Relaxed structures: MgCuPCl

Hydrostatic pressure was applied to MgCuPCl. The atoms and the lattice relaxed at each pressure.

MgCuPCl (Pmm2), at 1.5 GPa, relaxed in PBE (GPAW):
{"group": "Pmm2", "cell": {"a": 3.431, "b": 4.202, "c": 6.037}, "sites": [["Cl", "1b", 0, 0.5, 0.8105], ["Cu", "1a", 0, 0, 0.5434], ["Mg", "1d", 0.5, 0.5, 0.097], ["P", "1c", 0.5, 0, 0.3129]]}

MgCuPCl (Pmm2), at 3 GPa, relaxed in PBE (GPAW):
{"group": "Pmm2", "cell": {"a": 3.365, "b": 4.152, "c": 5.988}, "sites": [["Cl", "1b", 0, 0.5, 0.8044], ["Cu", "1a", 0, 0, 0.5509], ["Mg", "1d", 0.5, 0.5, 0.0956], ["P", "1c", 0.5, 0, 0.3129]]}

MgCuPCl (Pmm2), at 6 GPa, relaxed in PBE (GPAW):
{"group": "Pmm2", "cell": {"a": 3.245, "b": 4.077, "c": 5.939}, "sites": [["Cl", "1b", 0, 0.5, 0.7964], ["Cu", "1a", 0, 0, 0.562], ["Mg", "1d", 0.5, 0.5, 0.0937], ["P", "1c", 0.5, 0, 0.3118]]}
